Relaxed structures from a DFT study of interstitial H at the As core of the 90° Shockley partial in GaAs (F-43m)

They can include metastable forms and reference structures, such as a clean host or a free molecule. Learned potentials proposed many of the starting structures, and made any amorphous part.

The defect in the dipole's cell (As288Ga288H, charge +1), relaxed in r2SCAN:
577
Lattice="19.6274 -19.6999 0.0151 21.968 19.6999 -0.0305 0 0 16.0337" pbc="T T T"
Ga 22.736 -15.996 0.009
As 22.632 -13.54 0.006
Ga 18.03 -12.696 0.007
As 10.982 -10.241 0.018
As 17.981 -10.24 0.005
Ga 20.302 -9.429 0.004
As 20.327 -6.972 0.005
As 27.2 -6.996 0
Ga 22.643 -6.154 0.002
Ga 29.505 -6.212 0.019
Ga 8.594 -6.113 0.016
As 29.556 -3.752 0.014
As 36.227 -3.792 -0.01
As 8.503 -3.659 0.016
As 22.757 -3.694 -0.001
Ga 3.811 -2.866 0.013
Ga 18.189 -2.866 0
As 18.53 -0.423 0
Ga 1.113 0.415 0.019
As 21.134 2.871 -0.004
As 14.359 2.998 -0.01
Ga 16.639 3.75 0
Ga 23.46 3.71 -0.008
As 30.599 6.123 0.027
As 16.71 6.185 0.006
As 23.577 6.163 -0.002
Ga 19.001 6.991 -0.002
Ga 25.903 6.98 -0.001
As 12.134 9.406 -0.013
As 19.022 9.438 0.003
As 25.944 9.439 -0.002
Ga 14.429 10.2 0.026
Ga 21.317 10.264 -0.006
Ga 28.267 10.265 0.009
As 21.28 12.719 -0.01
As 28.245 12.727 -0.006
Ga 16.686 13.462 -0.008
Ga 23.582 13.543 -0.013
As 23.474 15.998 -0.023
Ga 18.854 16.79 -0.02
As 3.451 -0.416 0.076
Ga 7.91 0.396 0.057
As 14.403 12.642 0.069
Ga 31.865 -3.023 0.22
Ga 13.887 0.617 0.268
As 32.417 -0.622 0.73
Ga 11.644 0.607 1.302
As 34.712 -0.612 1.749
Ga 12.179 -6.046 1.942
As 12.241 -3.566 1.851
As 28.694 -0.534 1.948
Ga 24.315 0.423 1.933
As 10.971 2.928 1.895
Ga 8.708 7.006 1.945
As 17.005 -16.814 2.008
Ga 19.312 -15.98 2.014
As 19.183 -13.53 2.01
As 26.051 -13.509 1.988
Ga 14.537 -12.686 2.013
Ga 21.49 -12.714 2.009
As 21.444 -10.261 2.007
As 28.308 -10.263 1.989
As 14.486 -10.223 2.007
Ga 30.617 -9.516 2.002
Ga 9.813 -9.383 2.028
Ga 16.826 -9.412 2.013
Ga 23.745 -9.44 2.007
As 30.605 -7.087 2.009
As 16.847 -6.951 2.018
As 23.761 -6.991 2.006
As 9.829 -6.894 2.015
Ga 26.063 -6.195 2.002
Ga 19.185 -6.145 2.012
As 5.024 -3.669 2.026
As 19.305 -3.688 2.017
As 26.136 -3.742 1.999
Ga 28.433 -2.984 2.014
Ga 35.103 -3.04 2.011
Ga 21.64 -2.858 2.002
Ga 14.684 -2.807 1.978
As 21.964 -0.41 1.984
Ga 17.498 0.411 2.031
Ga 39.288 0.43 1.971
As 4.244 2.87 1.998
As 17.713 2.868 2.004
As 24.622 2.871 1.988
Ga 20.013 3.699 2.004
Ga 26.985 3.677 2
Ga 6.499 3.751 1.959
Ga 13.212 3.817 1.968
Ga 34.701 3.814 1.971
As 27.08 6.142 2.001
As 13.271 6.235 2.001
As 20.125 6.154 2.003
As 34.134 6.171 1.99
Ga 15.574 6.981 2.01
Ga 22.43 6.989 2.003
Ga 29.423 6.95 2.042
As 15.581 9.418 2.026
As 22.469 9.446 2.001
As 29.46 9.434 2.014
Ga 17.869 10.238 2.008
Ga 24.782 10.274 2.001
As 17.831 12.688 2.007
As 24.76 12.733 1.995
Ga 20.116 13.519 1.997
Ga 27.077 13.571 2.001
As 20.008 15.974 1.984
Ga 22.288 16.814 1.98
As 21.967 19.272 1.984
Ga 32.888 -6.309 2.115
Ga 7.345 -2.792 2.063
As 15.209 -0.399 2.06
Ga 4.652 0.422 2.064
As 31.275 2.659 2.14
H 32.817 2.734 2.124
As 32.851 -3.873 2.243
As 7.033 -0.339 2.202
Ga 30.921 0.242 2.461
As 11.755 -0.362 3.631
Ga 11.192 -2.749 3.912
As 38.09 -0.431 3.912
Ga 27.615 0.388 3.925
Ga 35.713 0.397 3.869
Ga 9.861 3.797 3.924
As 9.849 6.229 3.941
As 20.451 -16.824 4.018
Ga 22.744 -15.995 4.021
As 15.699 -13.53 4.018
As 22.626 -13.546 4.014
Ga 18.026 -12.707 4.015
Ga 24.918 -12.726 4.008
As 10.982 -10.254 4.025
As 17.982 -10.251 4.014
As 24.868 -10.28 4.008
Ga 27.163 -9.487 3.999
Ga 13.31 -9.377 4.009
Ga 20.302 -9.437 4.012
As 27.155 -7.054 4.007
As 20.329 -6.982 4.011
As 13.325 -6.892 3.983
Ga 29.464 -6.349 4.015
Ga 22.641 -6.157 4.009
Ga 15.684 -6.104 4.022
Ga 8.672 -5.998 4.027
As 29.449 -3.934 4.006
As 36.237 -3.767 4.032
As 22.751 -3.701 4.005
As 15.777 -3.64 4.03
As 8.7 -3.493 4.03
Ga 3.786 -2.878 4.019
Ga 25.062 -2.885 4.003
Ga 18.159 -2.847 4.018
As 3.447 -0.423 4.017
As 25.32 -0.429 3.981
Ga 1.134 0.421 3.995
Ga 14.053 0.395 4.046
Ga 20.866 0.421 4.024
As 28.095 2.822 4.045
As 14.285 2.868 3.956
As 21.147 2.872 4.004
As 35.476 2.855 4.04
As 7.577 2.995 3.989
Ga 16.578 3.682 4.002
Ga 23.474 3.705 3.998
Ga 37.826 3.715 3.996
As 16.68 6.137 4.012
As 23.591 6.166 4.001
Ga 12.139 7.012 4.003
Ga 18.977 6.961 4.006
Ga 25.918 6.993 4.005
Ga 32.939 6.958 4.041
As 12.13 9.44 4.01
As 19.009 9.413 4.007
As 25.966 9.46 4.001
Ga 14.438 10.189 4.038
Ga 21.305 10.25 4.006
Ga 28.295 10.306 4.011
As 21.271 12.705 4.001
As 28.305 12.788 3.999
Ga 16.687 13.478 4.019
Ga 23.571 13.532 3.996
As 23.456 15.986 3.987
Ga 18.855 16.812 3.98
As 18.519 -0.405 4.076
As 30.593 6.104 4.075
As 14.422 12.62 4.079
Ga 30.484 3.63 4.238
Ga 31.66 -3.07 4.253
Ga 8.072 0.606 4.288
As 31.131 -0.671 4.791
Ga 10.31 0.597 5.327
As 28.831 -0.639 5.776
As 34.775 -0.473 5.919
Ga 39.26 0.416 5.932
As 10.942 2.919 5.905
As 16.989 -16.825 6.033
Ga 19.3 -15.991 6.024
As 19.174 -13.538 6.024
As 26.049 -13.507 6.025
Ga 14.528 -12.687 6.022
Ga 21.483 -12.721 6.021
As 21.437 -10.267 6.019
As 28.311 -10.265 6.003
As 14.491 -10.225 6.007
Ga 30.612 -9.492 6.031
Ga 9.814 -9.385 6.032
Ga 16.826 -9.416 6.015
Ga 23.739 -9.447 6.011
As 30.604 -7.061 6.041
As 16.856 -6.96 6.01
As 23.754 -6.998 6.014
As 9.828 -6.897 6.028
Ga 19.19 -6.15 6.014
Ga 26.057 -6.213 6.013
Ga 12.175 -6.047 6.008
As 26.116 -3.766 6.014
As 4.999 -3.699 6.014
As 19.313 -3.696 6.01
As 12.228 -3.563 6.005
Ga 28.412 -3.045 5.992
Ga 21.646 -2.866 6.012
Ga 35.077 -2.945 6.015
Ga 7.306 -2.811 6.013
As 21.975 -0.419 6.022
Ga 24.287 0.435 6.006
As 4.24 2.875 6.014
As 17.692 2.865 6.012
As 24.595 2.881 6.017
Ga 13.232 3.71 5.969
Ga 20.006 3.688 6.005
Ga 26.937 3.703 6.022
Ga 6.505 3.753 6.018
As 20.12 6.147 6.01
As 13.258 6.159 5.99
As 27.071 6.162 6.016
As 34.166 6.172 6.023
Ga 8.714 6.996 5.963
Ga 15.554 6.956 6.017
Ga 22.429 6.977 6.006
As 15.574 9.398 6.039
As 22.466 9.435 6.007
As 29.454 9.456 6.023
Ga 17.866 10.219 6.012
Ga 24.779 10.26 6.006
As 17.838 12.667 6.011
As 24.749 12.717 5.999
Ga 20.115 13.527 6.003
Ga 27.064 13.548 5.997
As 20.006 15.987 5.991
Ga 22.29 16.823 5.99
As 21.981 19.284 5.965
Ga 32.9 -6.302 6.095
Ga 14.64 -2.779 6.057
As 6.751 -0.402 6.094
Ga 4.473 0.413 6.055
Ga 17.321 0.42 6.072
Ga 34.226 3.721 6.052
Ga 29.412 6.984 6.055
As 32.869 -3.867 6.178
As 14.929 -0.331 6.197
As 31.909 2.825 6.163
Ga 32.545 0.437 6.453
As 10.199 -0.389 7.636
Ga 10.814 -2.774 7.912
As 25.496 -0.424 7.942
Ga 27.884 0.415 7.905
Ga 35.929 0.391 7.88
Ga 9.877 3.767 7.925
As 20.444 -16.826 8.031
Ga 22.736 -15.996 8.028
As 15.689 -13.525 8.028
As 22.632 -13.54 8.024
Ga 18.014 -12.704 8.028
Ga 24.914 -12.681 8.017
As 10.981 -10.243 8.038
As 17.975 -10.246 8.025
As 24.882 -10.238 8.017
Ga 13.317 -9.408 8.015
Ga 20.296 -9.432 8.023
Ga 27.187 -9.443 8.006
As 20.326 -6.975 8.023
As 27.201 -6.995 8.017
As 13.356 -6.938 7.99
Ga 22.643 -6.154 8.02
Ga 29.505 -6.21 8.037
Ga 8.594 -6.112 8.033
Ga 15.705 -6.136 8.018
As 29.559 -3.751 8.032
As 36.225 -3.793 8.004
As 8.503 -3.658 8.033
As 15.83 -3.682 8.012
As 22.76 -3.694 8.019
Ga 3.81 -2.866 8.031
Ga 18.188 -2.867 8.019
Ga 25.077 -2.868 8.013
As 18.528 -0.424 8.019
As 38.223 -0.436 7.964
Ga 1.109 0.414 8.04
Ga 20.844 0.422 8.005
As 35.447 2.83 8.015
As 7.634 2.876 7.998
As 21.13 2.871 8.016
As 28.175 2.856 7.984
As 14.358 2.998 8.006
Ga 23.454 3.711 8.018
Ga 37.763 3.719 8.004
Ga 16.638 3.75 8.016
As 30.599 6.112 8.048
As 9.844 6.2 7.962
As 16.709 6.185 8.022
As 23.577 6.165 8.016
Ga 12.141 6.974 7.993
Ga 19.001 6.992 8.015
Ga 25.904 6.982 8.021
Ga 32.933 6.973 8.025
As 12.135 9.405 8.005
As 19.021 9.439 8.02
As 25.944 9.441 8.016
Ga 14.43 10.198 8.044
Ga 21.317 10.265 8.011
Ga 28.267 10.267 8.028
As 21.279 12.72 8.008
As 28.245 12.729 8.01
Ga 16.685 13.462 8.008
Ga 23.581 13.544 8.005
As 23.473 15.999 7.996
Ga 18.847 16.797 7.997
As 3.449 -0.416 8.094
Ga 7.91 0.396 8.074
Ga 30.572 3.628 8.112
As 14.404 12.638 8.088
Ga 31.867 -3.023 8.233
Ga 13.886 0.617 8.285
As 32.424 -0.629 8.736
Ga 11.643 0.607 9.319
As 34.718 -0.614 9.757
As 12.24 -3.566 9.868
As 10.971 2.928 9.912
As 16.986 -16.814 10.024
Ga 19.295 -15.982 10.03
As 19.179 -13.531 10.027
As 26.052 -13.509 10.005
Ga 14.478 -12.734 10.031
Ga 21.487 -12.713 10.025
As 14.471 -10.255 10.025
As 21.445 -10.259 10.023
As 28.309 -10.262 10.006
Ga 30.618 -9.515 10.019
Ga 9.813 -9.378 10.045
Ga 16.808 -9.428 10.03
Ga 23.747 -9.435 10.024
As 30.606 -7.087 10.026
As 16.842 -6.962 10.035
As 23.77 -6.983 10.022
As 9.828 -6.891 10.032
Ga 19.18 -6.151 10.029
Ga 26.074 -6.179 10.019
Ga 12.179 -6.045 9.959
As 5.024 -3.668 10.043
As 19.304 -3.691 10.034
As 26.163 -3.721 10.016
Ga 35.102 -3.035 10.024
Ga 21.639 -2.858 10.02
Ga 28.466 -2.939 10.031
Ga 14.683 -2.807 9.995
As 28.785 -0.479 9.968
As 21.966 -0.41 10.002
Ga 17.495 0.412 10.048
Ga 24.318 0.426 9.951
Ga 39.272 0.432 9.987
As 4.249 2.87 10.014
As 17.709 2.869 10.021
As 24.629 2.873 10.005
Ga 34.152 3.583 10.019
Ga 20.008 3.701 10.021
Ga 26.999 3.673 10.014
Ga 6.502 3.751 9.976
Ga 13.212 3.817 9.985
As 27.083 6.142 10.017
As 34.105 6.081 10.009
As 13.272 6.235 10.018
As 20.124 6.156 10.02
Ga 8.71 7.006 9.961
Ga 15.574 6.981 10.028
Ga 22.429 6.991 10.02
As 15.581 9.417 10.044
As 22.469 9.448 10.018
As 29.461 9.438 10.03
Ga 17.868 10.24 10.025
Ga 24.782 10.275 10.018
As 17.829 12.689 10.024
As 24.759 12.734 10.012
Ga 20.114 13.523 10.013
Ga 27.077 13.573 10.017
As 20.002 15.977 10.001
Ga 22.283 16.816 9.997
As 21.956 19.273 10.001
Ga 32.889 -6.308 10.133
Ga 7.345 -2.791 10.08
As 15.208 -0.399 10.077
Ga 4.652 0.421 10.081
Ga 29.427 6.954 10.056
As 7.033 -0.339 10.219
As 31.706 2.772 10.152
As 32.852 -3.873 10.257
Ga 31.027 0.397 10.465
As 11.755 -0.362 11.648
Ga 11.192 -2.748 11.929
As 38.072 -0.429 11.93
Ga 27.638 0.403 11.92
Ga 35.691 0.415 11.896
Ga 9.862 3.797 11.941
As 20.455 -16.824 12.025
Ga 22.747 -15.994 12.033
As 15.686 -13.537 12.026
As 22.628 -13.544 12.029
Ga 18.013 -12.712 12.028
Ga 24.919 -12.724 12.023
As 10.982 -10.252 12.04
As 17.978 -10.256 12.028
As 24.87 -10.277 12.024
Ga 27.165 -9.483 12.014
Ga 13.308 -9.378 12.018
Ga 20.298 -9.439 12.027
As 20.33 -6.982 12.027
As 27.159 -7.048 12.023
As 13.325 -6.893 11.998
Ga 29.467 -6.341 12.029
Ga 22.643 -6.155 12.024
Ga 15.683 -6.105 12.036
Ga 8.671 -5.996 12.043
As 29.458 -3.924 12.019
As 36.232 -3.765 12.05
As 22.758 -3.699 12.02
As 15.777 -3.641 12.046
As 8.7 -3.491 12.047
Ga 3.785 -2.878 12.035
Ga 25.071 -2.879 12.015
Ga 18.158 -2.847 12.034
As 3.445 -0.423 12.033
As 25.341 -0.424 11.99
Ga 1.131 0.42 12.008
Ga 20.864 0.421 12.038
As 28.14 2.829 12.041
As 14.284 2.868 11.973
As 21.144 2.873 12.018
As 35.419 2.861 12.004
As 7.579 2.995 12.005
Ga 16.576 3.682 12.019
Ga 23.47 3.706 12.007
Ga 37.762 3.708 11.987
As 16.68 6.137 12.029
As 9.85 6.229 11.958
As 23.591 6.167 12.016
Ga 12.139 7.012 12.02
Ga 18.977 6.962 12.023
Ga 25.918 6.994 12.017
Ga 32.936 6.96 12.012
As 12.13 9.439 12.027
As 19.009 9.415 12.024
As 25.966 9.462 12.017
Ga 21.305 10.251 12.022
Ga 28.295 10.309 12.024
As 21.27 12.706 12.017
As 28.305 12.79 12.015
Ga 16.685 13.481 12.037
Ga 23.571 13.533 12.013
As 23.455 15.986 12.002
Ga 18.849 16.816 11.997
As 18.518 -0.405 12.091
Ga 14.052 0.395 12.063
Ga 30.557 3.622 12.135
As 30.594 6.106 12.087
Ga 14.438 10.191 12.056
As 14.421 12.622 12.097
Ga 31.666 -3.049 12.261
Ga 8.072 0.606 12.305
As 31.148 -0.642 12.786
Ga 10.31 0.597 13.344
As 28.844 -0.63 13.776
Ga 39.259 0.415 13.94
As 10.942 2.919 13.922
As 16.997 -16.825 14.005
Ga 19.305 -15.99 14.027
As 19.176 -13.537 14.033
As 26.049 -13.507 14.041
Ga 14.529 -12.686 14.028
Ga 21.485 -12.72 14.035
As 21.439 -10.265 14.033
As 28.311 -10.264 14.018
As 14.492 -10.224 14.019
Ga 30.612 -9.49 14.047
Ga 9.815 -9.383 14.041
Ga 16.827 -9.416 14.029
Ga 23.74 -9.445 14.026
As 16.857 -6.959 14.025
As 23.756 -6.995 14.03
As 9.828 -6.896 14.044
Ga 26.06 -6.209 14.028
Ga 19.191 -6.15 14.029
Ga 12.175 -6.046 14.022
As 26.123 -3.761 14.028
As 4.999 -3.699 14.031
As 19.314 -3.696 14.024
As 12.228 -3.562 14.021
Ga 28.421 -3.036 14.004
Ga 21.647 -2.865 14.024
Ga 35.076 -2.945 14.038
Ga 7.306 -2.811 14.03
As 34.773 -0.472 13.952
As 21.978 -0.418 14.033
Ga 24.291 0.436 14.009
As 4.24 2.875 14.028
As 17.692 2.864 14.028
As 24.598 2.882 14.019
Ga 13.232 3.709 13.987
Ga 20.007 3.688 14.021
Ga 26.941 3.703 14.001
Ga 34.23 3.721 14.026
Ga 6.505 3.753 14.034
As 20.12 6.147 14.026
As 13.258 6.159 14.008
As 27.071 6.162 14.028
As 34.168 6.172 14.011
Ga 8.714 6.997 13.979
Ga 15.554 6.956 14.035
Ga 22.429 6.977 14.02
As 22.466 9.435 14.023
As 29.454 9.459 14.037
Ga 17.866 10.22 14.029
Ga 24.779 10.259 14.021
As 17.837 12.668 14.028
As 24.749 12.717 14.015
Ga 20.115 13.526 14.019
Ga 27.064 13.548 14.013
As 20.006 15.986 14.004
Ga 22.29 16.823 14.006
As 21.98 19.284 13.98
As 30.604 -7.059 14.056
Ga 32.897 -6.294 14.111
Ga 14.64 -2.779 14.072
As 6.751 -0.403 14.11
Ga 4.473 0.413 14.07
Ga 17.321 0.42 14.088
Ga 29.411 6.987 14.056
As 15.574 9.399 14.056
As 32.863 -3.856 14.193
As 14.929 -0.33 14.214
As 31.914 2.823 14.154
Ga 32.541 0.438 14.475
As 10.199 -0.389 15.653
Ga 10.814 -2.774 15.929
Ga 27.875 0.405 15.899
Ga 35.947 0.359 15.911
Ga 9.876 3.767 15.942
As 20.443 -16.825 16.04
As 15.705 -13.516 16.035
Ga 24.914 -12.682 16.033
As 24.882 -10.239 16.033
Ga 13.32 -9.404 16.024
Ga 27.187 -9.444 16.022
As 13.356 -6.936 16.005
Ga 15.707 -6.134 16.032
As 15.831 -3.68 16.028
Ga 25.073 -2.87 16.024
As 25.487 -0.425 15.951
As 38.242 -0.441 15.983
Ga 20.847 0.422 16.017
As 35.529 2.826 15.957
As 7.633 2.876 16.015
As 28.136 2.853 15.984
Ga 30.505 3.652 16.01
Ga 37.844 3.73 15.99
As 9.844 6.201 15.978
Ga 12.141 6.974 16.009
Ga 32.94 6.977 15.995
